Relaxed structures: Au3Mn on amorphous HfO2

The learned potential PET-MAD made the oxide and the electrode by melting and quenching. DFT then relaxed the atoms toward forces of 0.1 eV/Å.

A periodic stack of oxide and electrode (Au58Hf42Mn19O84), relaxed in r2SCAN:
203
Lattice="10.5 0 0 0 10.5 0 0 0 27.4399" pbc="T T T"
O 8.593 3.212 0.135
Hf 3.608 5.842 0.066
Hf 5.135 0.266 0.319
O 0.942 2.312 0.827
O 6.68 9.33 0.8
Hf 6.611 7.194 0.946
O 10.346 7.882 1.083
O 8.723 0.886 1.524
O 0.329 4.818 1.506
O 5.235 5.824 1.463
O 3.085 4.413 1.552
O 2.832 6.997 1.584
O 1.555 10.033 1.635
O 4.293 9.604 1.745
Hf 10.04 9.781 1.893
O 5.704 1.261 2.059
O 8.216 6.582 2.17
Hf 1.627 3.369 2.466
Hf 10.169 6.386 2.495
Hf 2.764 8.792 2.698
O 6.2 7.803 2.868
Hf 6.473 9.795 2.908
Hf 3.963 5.565 3.025
O 8.54 9.025 3.097
Hf 8.771 2.043 3.274
O 2.624 1.834 3.386
O 0.864 7.762 3.491
O 10.234 0.436 3.581
Hf 4.619 1.855 3.642
O 10.481 3.184 3.608
O 4.96 3.899 3.659
O 2.249 4.781 4.012
O 3.81 7.358 4.033
O 7.508 0.746 4.074
O 7.67 3.526 4.052
Hf 7.759 7.262 4.206
O 4.917 10.427 4.21
O 9.325 5.788 4.283
O 2.143 9.728 4.524
Hf 1.131 1.099 4.968
O 6.924 9.018 5.035
O 6.205 6.215 5.098
Hf 8.815 10.162 5.335
O 9.547 1.899 5.428
Hf 9.325 4.031 5.446
Hf 6.09 4.079 5.442
O 9.387 8.157 5.443
Hf 0.944 8.296 5.439
O 5.405 2.085 5.564
O 2.072 2.556 5.945
Hf 4.359 7.101 5.925
Hf 2.209 4.515 6.045
Hf 5.785 10.444 6.081
O 4.255 4.987 6.201
O 2.298 6.939 6.186
O 0.304 10.161 6.171
O 0.317 4.782 6.479
O 7.715 4.226 6.569
O 4.689 8.892 6.651
O 7.626 0.189 6.819
Au 7.703 2.574 8.911
Au 0.749 9.63 9.009
Au 8.436 10.319 9.03
Au 2.752 1.333 9.054
Au 4.919 3.379 9.143
Au 2.18 4.103 9.103
Au 9.85 4.786 9.14
Au 1.55 6.875 9.126
Au 5.518 0.611 9.189
Au 10.47 1.945 9.167
Au 7.09 5.572 9.194
Au 4.341 6.238 9.217
Au 9.187 7.567 9.21
Au 3.578 9.039 9.283
Au 6.396 8.325 9.38
Mn 8.325 3.754 11.136
Mn 6.564 3.843 11.196
Au 2.039 10.435 11.428
Au 9.646 0.05 11.456
Au 0.652 3.67 11.466
Au 0.489 8.1 11.495
Au 7.144 1.266 11.559
Au 3.652 4.38 11.583
Au 3.331 7.377 11.663
Au 6.351 6.499 11.821
Au 9.274 6.052 11.928
Au 4.709 10.439 12.035
Au 7.282 9.13 12.286
Mn 1.443 5.865 12.62
Au 2.548 2.114 12.921
Au 9.409 2.215 13.119
Au 5.302 2.563 13.153
Au 7.443 4.381 13.616
Mn 2.295 8.919 13.618
Mn 0.733 0.155 13.732
Mn 9.842 9.163 13.709
Mn 2.229 4.669 13.836
Au 5.025 8.139 13.759
Mn 0.509 7.335 14.114
Au 4.842 5.186 14.189
Au 7.882 7.199 14.203
Au 10.051 4.913 14.377
Mn 2.81 6.817 14.504
Au 7.812 0.238 14.644
Au 5.003 0.382 14.961
Au 0.847 2.605 15.079
Mn 2.357 0.477 15.274
Mn 6.597 2.539 15.536
Mn 8.404 2.662 15.511
Au 3.631 2.835 15.544
Mn 3.196 8.991 15.525
Mn 0.901 9.092 15.57
Mn 9.087 8.731 15.993
Mn 9.971 7.03 16.128
Au 6.44 8.693 16.115
Au 8.064 5.194 16.265
Au 10.112 0.652 16.426
Au 1.7 4.825 16.355
Mn 1.815 7.388 16.466
Au 4.419 6.855 16.587
Au 5.529 4.373 16.975
Mn 6.326 0.951 17.205
Au 3.682 0.688 17.594
Au 8.566 2.268 18.11
Au 7.914 7.251 18.17
Au 8.283 9.986 18.275
Mn 5.939 2.251 18.379
Au 3.367 3.297 18.447
Au 0.135 8.505 18.396
Au 0.633 3.113 18.497
Au 10.339 5.769 18.503
Au 2.874 8.768 18.48
Au 2.587 6.02 18.714
Au 5.633 9.115 18.662
Au 1.024 0.485 18.913
Au 7.615 4.619 18.962
Au 5.303 6.202 19.099
O 5.684 1.873 20.199
O 8.253 0.075 20.696
O 5.571 9.231 21.049
Hf 4.084 2.785 21.117
O 0.006 5.425 21.054
O 7.54 6.906 21.227
O 2.862 4.481 21.313
O 4.862 6.669 21.328
Hf 6.456 0.435 21.41
Hf 0.968 3.707 21.351
Hf 10.015 0.236 21.529
O 2.336 2.02 21.697
O 10.087 2.238 21.785
O 1.407 10.021 21.988
O 5.226 4.058 22.23
Hf 9.101 6.263 22.159
Hf 6.165 7.82 22.336
O 9.758 8.55 22.28
O 4.606 1.081 22.496
Hf 3.878 5.686 22.692
O 8.538 4.362 22.838
O 7.142 1.738 22.866
Hf 2.793 0.573 23.098
O 2.112 6.525 23.09
Hf 1.168 8.293 23.079
O 6.864 9.704 23.302
Hf 6.758 3.618 23.38
O 0.857 3.773 23.379
O 9.588 0.487 23.498
O 2.973 9.158 23.744
O 7.823 7.238 23.793
Hf 9.715 2.586 23.907
O 10.283 6.511 23.893
O 4.839 7.202 23.894
Hf 8.811 9.075 24.241
O 3.303 4.499 24.313
Hf 6.454 0.79 24.701
Hf 1.319 5.32 24.719
O 0.391 8.98 24.727
O 5.39 2.616 24.785
O 2.422 1.431 24.876
O 6.912 4.89 24.915
O 7.933 2.484 25.057
O 9.804 4.289 25.233
Hf 8.64 6.095 25.391
Hf 3.931 8.341 25.41
O 8.005 10.374 25.575
Hf 3.598 3.015 25.674
O 5.055 10.076 25.689
O 10.446 1.915 25.925
O 2.451 6.859 25.916
O 8.996 7.985 25.999
O 1.974 4.144 26.406
O 0.107 6.051 26.5
O 2.316 9.357 26.529
Hf 6.792 3.776 26.576
Hf 0.54 8.082 26.638
Hf 1.598 0.723 26.942
Hf 8.72 1.192 26.948
O 6.563 1.559 26.904
O 4.808 4.192 26.853
O 4.938 7.334 26.881
O 7.541 5.718 27.123
Hf 0.013 3.879 27.159
O 10.247 10.177 27.239
O 3.51 1.484 27.252

A periodic stack of oxide and electrode (Au58Hf42Mn19O84), relaxed in r2SCAN:
203
Lattice="10.5 0 0 0 10.5 0 0 0 27.0554" pbc="T T T"
O 5.348 1.026 0.15
O 7.311 8.798 0.185
O 9.891 8.063 0.258
Hf 8.33 0.032 0.376
O 7.826 1.968 0.782
O 1.794 5.582 0.916
Hf 3.268 7.346 0.88
O 4.524 8.997 1.038
O 5.328 3.286 1.383
O 3.226 0.984 1.649
O 10.236 2.939 1.638
O 9.996 10.395 1.578
O 7.647 6.988 1.831
Hf 1.161 1.326 1.879
O 4.926 6.523 1.894
Hf 6.192 8.383 1.945
O 2.004 8.226 2.079
Hf 5.127 1.337 2.221
Hf 0.076 8.389 2.167
O 7.108 10.252 2.179
O 7.427 4.478 2.302
Hf 0.669 4.639 2.358
O 10.058 6.386 2.396
Hf 8.413 2.783 2.671
O 1.92 3.051 2.81
Hf 5.317 4.708 2.844
Hf 8.277 6.034 3.501
O 4.599 0.025 3.746
O 1.336 0.298 3.666
O 6.846 1.739 3.692
O 4.569 2.789 3.76
O 9.414 4.287 3.832
O 9.384 8.735 3.771
O 9.391 1.402 3.928
O 3.647 5.208 3.856
O 6.678 8.344 3.999
Hf 8.009 10.342 4.156
O 1.252 5.125 4.267
O 6.517 5.232 4.452
O 1.448 8.027 4.485
Hf 2.723 3.379 4.643
Hf 2.852 9.763 4.776
O 3.932 7.927 5.013
Hf 2.603 6.379 5.212
O 9.172 6.576 5.248
Hf 5.162 1.349 5.331
Hf 0.34 0.999 5.362
O 3.021 1.498 5.359
O 0.736 2.973 5.61
Hf 10.363 8.254 5.673
O 6.696 10.44 5.663
Hf 10.236 4.81 5.81
Hf 5.702 8.544 5.76
O 9.351 10.143 5.803
O 1.352 9.906 6.146
O 3.102 4.643 6.291
O 4.316 10.078 6.284
O 5.434 3.141 6.367
Hf 6.61 4.867 6.446
O 0.912 6.453 6.438
O 8.435 4.272 6.509
O 6.223 6.835 6.551
Mn 4.042 3.711 7.666
Au 9.13 0.822 8.398
Au 3.987 0.066 8.534
Au 9.996 8.582 8.631
Au 6.787 9.834 8.568
Au 0.535 3.04 8.653
Mn 3.168 2.692 8.826
Au 10.292 5.769 8.842
Au 2.266 8.134 8.869
Au 1.324 0.375 9.016
Au 7.729 7.109 8.967
Au 4.947 7.681 8.975
Au 2.574 5.358 9.149
Au 5.796 4.95 9.259
Au 5.775 2.105 9.369
Au 8.291 3.236 9.426
Mn 3.544 1.175 10.825
Mn 9.968 1.461 10.849
Au 8.416 9.798 10.785
Au 5.397 9.678 10.992
Au 8.741 5.447 11.131
Au 3.785 3.89 11.188
Au 0.772 4.151 11.236
Au 0.758 7.208 11.178
Mn 2.604 9.454 11.214
Mn 1.597 1.557 11.342
Au 3.594 6.839 11.4
Mn 0.468 9.915 11.46
Au 6.476 7.03 11.554
Mn 6.2 4.535 12.224
Au 8.143 2.708 12.341
Au 5.533 1.881 12.361
Au 9.053 7.852 12.714
Mn 3.593 10.487 12.771
Mn 9.503 0.484 12.951
Mn 0.128 2.365 13.032
Mn 1.456 0.344 13.248
Au 7.036 9.958 13.153
Au 2.191 5.372 13.339
Mn 4.994 5.393 13.286
Au 2.844 2.528 13.454
Mn 9.758 4.615 13.464
Au 4.881 8.226 13.501
Au 1.972 8.283 13.527
Mn 7.861 5.542 13.572
Mn 10.329 9.572 14.427
Au 6.502 3.365 14.662
Mn 9.109 2.951 14.815
Au 0.121 6.585 14.917
Au 5.499 0.806 15.102
Mn 0.266 0.901 15.194
Au 1.007 3.803 15.332
Au 8.258 7.922 15.336
Au 2.881 0.375 15.395
Au 8.221 0.461 15.392
Au 3.915 4.074 15.421
Au 3.498 6.85 15.532
Mn 8.714 4.739 15.574
Au 6.206 6.002 15.605
Au 5.622 8.736 16.053
Au 1.454 8.611 16.294
Au 7.446 2.534 17.225
Au 10.168 2.427 17.465
Au 10.112 10.281 17.729
Au 4.751 2.627 17.798
Au 2.115 1.264 17.927
Au 10.248 5.096 17.916
Au 4.598 0.02 18.036
Au 2.264 3.954 17.973
Au 7.361 10.434 17.97
Au 7.51 5.066 18.113
Au 4.777 5.259 18.113
Au 7.472 7.748 18.089
Au 2.234 6.598 18.271
Au 10.147 7.706 18.429
Au 4.735 7.892 18.545
Au 2.146 9.219 18.879
O 9.579 2.386 20.159
O 7.51 10.063 20.416
O 2.457 2.37 20.492
Hf 9.076 4.467 20.641
Hf 4.294 1.712 20.736
O 6.251 2.369 20.71
O 5.284 7.834 20.997
O 1.136 0.026 21.116
Hf 8.04 1.382 21.058
O 5.643 5.055 21.125
O 2.766 5.666 21.247
O 8.345 6.161 21.249
Hf 0.761 2.008 21.438
O 0.361 4.275 21.429
O 4.444 10.441 21.417
Hf 6.141 9.463 21.681
O 0.09 7.378 21.838
Hf 4.419 6.381 21.986
O 8.148 3.431 22.107
Hf 6.135 3.745 22.402
Hf 1.232 5.803 22.442
Hf 0.978 9.123 22.432
O 9.566 1.098 22.478
O 4.441 2.482 22.598
O 7.001 0.696 22.74
O 2.559 7.816 22.756
Hf 8.726 7.127 22.94
O 7.045 8.443 23.217
O 1.606 2.215 23.294
O 4.584 4.759 23.448
O 9.707 8.964 23.478
O 9.786 5.52 23.62
O 7.083 5.339 23.809
O 2.117 4.928 24.023
O 4.856 7.218 23.976
Hf 8.37 1.103 24.17
Hf 3.282 3.169 24.155
O 1.481 9.799 24.338
O 7.157 2.698 24.709
Hf 3.095 8.049 24.734
O 9.727 2.602 24.776
Hf 8.657 4.31 24.783
O 1.098 7.147 24.937
Hf 5.436 5.535 25.149
O 3.179 1.388 25.225
Hf 0.991 1.5 25.191
O 8.564 7.594 25.173
Hf 6.435 8.712 25.169
O 4.56 9.441 25.273
Hf 10.416 8.711 25.401
O 7.293 0.028 25.507
O 9.756 0.204 25.725
O 4.674 3.699 25.72
O 1.61 3.342 25.867
Hf 1.35 5.303 25.955
O 3.441 6.369 26.036
O 9.773 5.28 26.324
O 6.231 6.999 26.264
O 7.225 4.713 26.372
Hf 6.218 2.779 26.633
O 2.426 8.76 26.583
Hf 3.486 0.101 26.773
Hf 8.228 6.652 26.95
O 1.467 0.763 27.028

A periodic stack of oxide and electrode (Au58Hf42Mn19O84), relaxed in r2SCAN:
203
Lattice="10.5 0 0 0 10.5 0 0 0 27.2708" pbc="T T T"
Hf 2.855 7.209 0.046
O 0.752 0.882 0.121
O 6.108 1.326 0.06
Hf 2.504 10.386 0.097
Hf 0.891 4.514 0.488
O 7.493 3.373 0.786
Hf 5.686 9.99 0.862
O 6.721 5.881 1.232
O 9.249 6.565 1.239
O 4.447 3.232 1.345
O 3.797 0.676 1.444
O 9.933 3.481 1.398
O 1.446 6.379 1.406
Hf 9.837 1.164 1.509
O 7.061 8.416 1.581
O 3.999 6.65 1.708
O 2.074 9.123 1.816
O 9.619 9.613 1.77
Hf 6.169 2.302 1.878
O 2.151 4.035 2.079
Hf 8.32 4.779 2.09
Hf 0.154 7.916 2.105
O 7.024 0.437 2.171
O 1.117 1.322 2.539
O 4.901 9.054 2.548
Hf 5.792 7.099 2.65
Hf 3.087 2.242 2.763
O 7.59 3.04 3.248
Hf 2.741 5.684 3.184
Hf 8.007 9.611 3.352
Hf 3.221 9.077 3.525
O 9.332 0.827 3.627
O 4.984 1.872 3.553
O 9.448 5.274 3.72
O 6.774 5.502 3.654
O 1.668 7.595 3.67
O 9.53 8.032 3.884
O 2.966 0.456 4.142
O 6.983 8.062 4.145
O 4.061 4.358 4.191
O 4.221 7.051 4.191
Hf 0.762 1.044 4.525
O 1.926 2.724 4.487
O 1.528 5.341 4.805
O 7.098 0.307 4.874
Hf 8.041 2.126 4.936
Hf 8.176 6.561 4.893
Hf 4.947 0.914 5.317
O 0.808 9.704 5.325
Hf 5.931 4.543 5.354
O 9.972 2.397 5.501
Hf 0.847 7.737 5.535
O 4.568 9.385 5.461
Hf 10.276 4.478 5.579
O 8.105 4.361 5.677
O 6.236 2.58 5.796
Hf 2.824 3.789 5.963
O 6.413 6.422 6.046
O 9.826 6.477 6.142
Hf 4.564 7.551 6.168
O 3.699 2.041 6.36
O 2.596 7.511 6.352
O 4.357 5.018 6.703
O 1.145 4.016 6.95
Mn 4.79 5.054 8.565
Au 5.38 7.653 8.833
Au 5.853 10.473 8.752
Au 6.354 2.826 8.867
Au 7.361 5.412 8.855
Au 8.187 8.186 8.895
Au 0.42 8.647 8.943
Au 8.627 0.446 9.008
Au 3.696 1.942 8.951
Au 3.145 9.676 9.025
Au 9.131 3.224 9.055
Au 0.908 0.909 9.213
Au 1.407 3.682 9.306
Au 10.083 5.953 9.33
Au 2.701 6.95 9.357
Mn 3.88 4.524 9.937
Au 6.465 8.782 11.148
Au 6.662 1.218 11.181
Au 1.551 5.474 11.387
Au 7.916 6.372 11.351
Au 9.857 2.046 11.467
Au 2.617 2.179 11.455
Au 10.484 9.808 11.451
Au 5.841 4.046 11.565
Au 4.562 6.531 11.668
Au 4.241 10.244 11.672
Au 2.28 8.232 12.009
Mn 10.216 7.272 12.281
Au 9.688 4.684 12.598
Mn 8.492 8.54 12.726
Mn 8.375 0.223 12.878
Au 7.722 2.837 13.206
Au 3.485 4.404 13.155
Au 4.8 1.949 13.347
Au 2.167 0.181 13.464
Au 1.008 2.856 13.592
Mn 6.087 9.524 13.636
Au 6.519 6.863 13.691
Mn 10.054 0.539 13.906
Mn 0.161 8.823 13.929
Au 1.567 6.401 14.069
Mn 9.247 6.758 14.29
Mn 6.896 0.592 14.418
Au 4.007 8.056 14.415
Mn 8.331 9.024 14.858
Au 7.659 4.768 15.174
Au 4.879 5.277 15.434
Mn 2.46 4.065 15.541
Au 4.242 0.405 15.59
Au 10.361 4.621 15.569
Au 9.036 2.067 15.779
Au 6.147 2.563 15.848
Mn 6.171 8.691 15.789
Au 1.427 1.51 15.934
Mn 10.225 7.509 15.885
Au 1.971 9.211 15.939
Mn 10.018 10.054 15.946
Mn 7.428 7.182 16.196
Mn 3.609 3.006 16.37
Mn 7.396 10.413 16.479
Au 2.476 6.557 16.642
Mn 8.749 8.695 17.126
Au 5.015 7.035 17.771
Au 6.521 4.585 17.883
Au 5.173 9.786 18.017
Au 1.246 4.531 18.064
Au 2.697 1.112 18.408
Au 9.12 4.597 18.432
Au 7.927 2.048 18.506
Au 0.111 2.11 18.451
Au 3.874 4.424 18.465
Au 0.076 7.13 18.455
Au 2.733 8.647 18.541
Au 0.163 9.917 18.53
Au 5.248 1.953 18.555
Au 7.631 7.034 18.793
Au 7.727 9.893 19.107
O 0.773 6.886 20.791
O 3.626 8 20.847
O 4.034 4.451 20.888
O 0.669 10.3 20.902
O 1.184 3.299 21.134
O 6.407 6.627 21.095
Hf 4.593 2.62 21.196
O 6.617 3.106 21.24
O 9.214 4.997 21.411
O 5.926 9.9 21.599
Hf 0.663 5.092 21.723
Hf 0.307 8.521 21.75
O 8.825 8.703 21.683
O 3.21 1.1 21.845
Hf 0.639 1.56 21.844
Hf 4.224 6.293 21.77
Hf 7.341 4.972 21.859
Hf 3.931 9.568 22.045
Hf 6.992 8.318 22.184
O 9.215 1.645 22.281
O 2.514 5.809 22.742
Hf 7.325 1.95 22.855
O 1.996 9.146 22.907
O 5.168 2.097 23.086
O 5.431 5.218 23.065
O 4.893 7.844 23.094
O 7.827 6.319 23.468
O 1.356 1.897 23.72
O 7.568 3.715 23.669
O 0.331 4.91 23.722
O 0.015 7.648 23.668
O 4.325 10.164 24.047
Hf 3.412 1.529 24.134
O 7.023 8.982 24.094
O 3.349 3.65 24.573
O 7.391 1.091 24.686
Hf 2.168 5.289 24.688
O 10.145 10.283 24.742
Hf 6.422 5.236 24.757
Hf 9.527 6.189 24.751
Hf 1.281 8.826 24.791
Hf 5.168 8.598 24.999
O 2.86 7.32 25.137
O 2.096 0.085 25.311
Hf 8.316 9.89 25.443
Hf 0.367 1.652 25.519
O 9.441 2.962 25.649
O 5.828 3.673 25.881
O 5.807 6.809 25.858
O 8.994 7.95 25.897
O 8.093 5.469 26.023
O 0.582 5.784 26.081
O 3.758 1.505 26.153
Hf 7.582 2.491 26.232
O 1.621 3.156 26.508
O 6.653 9.16 26.53
Hf 3.962 3.389 26.64
O 3.062 5.269 26.714
O 1.371 8.57 26.844
O 8.724 0.817 26.97
O 4.115 8.969 26.954
Hf 7.571 7.181 27.188

A periodic stack of oxide and electrode (Au58Hf42Mn19O84), relaxed in r2SCAN:
203
Lattice="10.5 0 0 0 10.5 0 0 0 27.0602" pbc="T T T"
O 9.727 0.014 -0.001
O 4.839 0.319 0.03
Hf 3.233 1.866 0.093
Hf 3.209 6.884 0.154
Hf 7.236 7.123 0.352
O 1.258 1.366 0.538
O 8.993 5.846 0.724
O 7.304 10.193 0.734
O 2.912 8.816 0.842
O 8.98 2.698 0.96
O 4.105 5.33 1.121
O 1.386 6.364 1.161
O 5.32 7.659 1.21
O 4.921 2.719 1.311
Hf 6.907 1.628 1.362
O 6.65 5.231 1.368
Hf 4.69 9.604 1.58
Hf 9.079 9.489 1.829
O 3.151 0.811 1.978
Hf 8.532 4.374 1.969
O 0.657 9.576 1.984
O 2.413 3.491 2.215
O 7.805 7.875 2.274
O 5.615 0.604 2.779
O 8.42 0.592 2.803
O 7.24 2.997 2.816
Hf 1.701 5.3 2.826
Hf 5.334 5.729 2.878
Hf 3.879 2.557 3.096
O 10.274 4.351 3.079
O 3.405 6.301 3.31
Hf 1.911 10.434 3.401
O 3.875 9.287 3.476
O 7.436 5.408 3.787
O 5.061 4.004 3.982
O 9.366 8.941 4.005
O 0.541 1.128 4.179
Hf 7.543 7.595 4.236
O 5.536 7.206 4.264
O 3.424 1.2 4.523
Hf 0.177 3.036 4.555
O 1.243 6.524 4.553
O 2.017 3.967 4.708
Hf 5.127 0.05 4.8
Hf 8.447 0.37 4.791
Hf 6.986 3.483 4.795
Hf 3.398 7.727 4.774
O 1.721 9.012 4.836
O 6.924 9.48 4.81
O 8.796 2.435 4.968
O 6.462 1.539 5.184
O 8.76 7.018 5.716
Hf 0.013 8.261 5.676
O 4.346 9.129 6.032
O 10.357 4.301 6.132
Hf 1.696 5.304 6.209
O 9.49 9.932 6.359
O 7.541 4.426 6.528
O 3.259 6.589 6.466
O 0.412 6.678 7.003
Hf 9.12 5.615 7.12
Au 2.987 1.124 7.9
Au 5.638 1.707 7.942
Mn 4.168 9.043 7.886
Au 1.554 9.358 8.001
Mn 3.431 7.433 8.146
Au 6.768 9.591 8.186
Mn 9.52 9.81 8.228
Mn 7.4 3.734 8.29
Au 4.879 4.354 8.383
Au 2.277 3.739 8.481
Au 5.879 6.877 8.559
Au 10.098 3.201 8.671
Au 8.154 1.319 9.008
Au 8.455 7.607 8.98
Mn 7.457 4.979 9.584
Au 0.498 0.818 9.837
Au 4.909 0.058 10.024
Au 2.107 6.053 10.046
Au 9.913 5.554 10.081
Au 0.36 8.292 10.183
Au 3.555 8.219 10.625
Au 2.936 1.945 10.668
Au 5.798 2.89 10.727
Mn 0.8 3.547 11.116
Au 6.48 8.358 11.107
Au 8.826 9.935 11.076
Au 8.52 3.081 11.216
Au 5.594 5.724 11.324
Au 3.24 4.381 11.889
Au 8.171 6.376 12.243
Au 6.492 0.443 12.362
Au 0.991 1.084 12.536
Au 3.688 10.318 12.46
Au 0.496 6.172 12.613
Au 1.276 8.811 12.66
Mn 0.199 3.576 12.794
Au 4.683 2.412 13.212
Au 3.209 6.804 13.42
Au 8.877 1.124 13.468
Au 8.213 4.003 13.724
Au 5.561 8.343 13.673
Au 8.45 8.754 13.713
Au 5.272 5.052 14.051
Au 2.35 4.019 14.545
Mn 2.746 1.168 14.565
Mn 4.894 0.255 14.841
Mn 0.973 7.396 14.936
Mn 3.05 9.208 14.862
Mn 10.438 5.101 15.014
Au 0.536 10.092 14.995
Au 7.419 6.437 15.112
Au 0.127 2.388 15.23
Au 6.942 1.829 15.317
Mn 9.857 7.534 15.67
Mn 4.617 2.936 15.759
Au 8.545 10.057 16.187
Au 5.313 8.475 16.315
Mn 2.585 1.654 16.382
Au 8.456 4.03 16.406
Mn 5.75 4.2 16.454
Mn 4.625 0.563 16.648
Mn 0.684 5.54 16.57
Mn 2.697 9.692 16.696
Au 2.788 7.08 16.87
Au 3.028 4.342 17.341
Au 0.399 0.432 17.652
Au 7.664 7.793 17.674
Au 0.496 3.318 18
Au 5.224 6.209 18.009
Au 0.211 8.129 17.971
Au 8.561 1.778 18.16
Au 6.598 10.397 18.213
Au 4.994 2.497 18.401
Au 9.356 5.751 18.386
Au 7.076 4.166 18.745
Au 2.878 0.851 18.829
Au 4.153 8.837 18.759
O 0.5 8.892 20.134
O 0.955 2.407 20.494
Hf 0.738 0.366 20.688
O 1.682 5.905 20.74
Hf 7.361 1.395 20.899
O 7.436 3.405 20.909
O 3.989 8.178 20.913
O 5.289 1.304 20.991
O 5.709 5.673 21.048
Hf 0.064 7.123 21.031
O 9.26 0.699 21.194
O 3.297 4.09 21.312
Hf 3.82 6.144 21.253
O 8.481 7.284 21.309
O 6.647 9.76 21.312
O 2.813 0.567 21.502
Hf 1.174 3.993 21.641
Hf 7.546 5.227 21.82
O 9.791 5.153 21.782
Hf 4.576 9.865 21.848
Hf 4.194 2.515 22.158
Hf 7.518 8.513 22.584
O 0.623 10.496 22.644
O 0.741 7.715 22.715
O 7.519 1.535 22.883
O 10.347 2.878 23.026
O 3.746 6.468 23.235
O 6.914 6.66 23.237
Hf 9.529 1.073 23.34
O 2.52 2.655 23.364
O 5.354 3.435 23.392
O 5.548 8.806 23.443
O 4.398 0.77 23.532
O 1.386 5.001 23.514
O 7.865 4.181 23.634
O 2.973 9.236 23.59
Hf 2.169 0.63 23.742
O 8.63 9.582 23.873
Hf 9.786 4.681 23.985
Hf 2.048 7.493 24.108
Hf 6.762 2.463 24.544
Hf 5.482 6.874 24.621
O 9.697 6.545 24.676
Hf 2.779 4.219 24.834
O 0.531 0.932 24.946
O 6.465 0.495 25.137
Hf 4.737 9.932 25.125
O 8.691 1.642 25.205
O 4.274 5.452 25.599
O 3.961 7.988 25.586
O 1.926 6.032 25.741
O 2.837 0.281 25.762
O 4.316 2.949 25.777
O 1.04 8.323 25.808
O 6.57 8.401 25.796
Hf 8.097 9.948 25.836
O 10.094 4.256 25.904
O 6.634 5.807 25.974
O 1.853 3.165 26.165
Hf 10.322 2.275 26.473
Hf 10.406 6.516 26.469
O 6.808 2.857 26.623
Hf 5.426 4.333 26.909
O 8.968 8.183 26.955
Hf 1.25 9.915 27.029
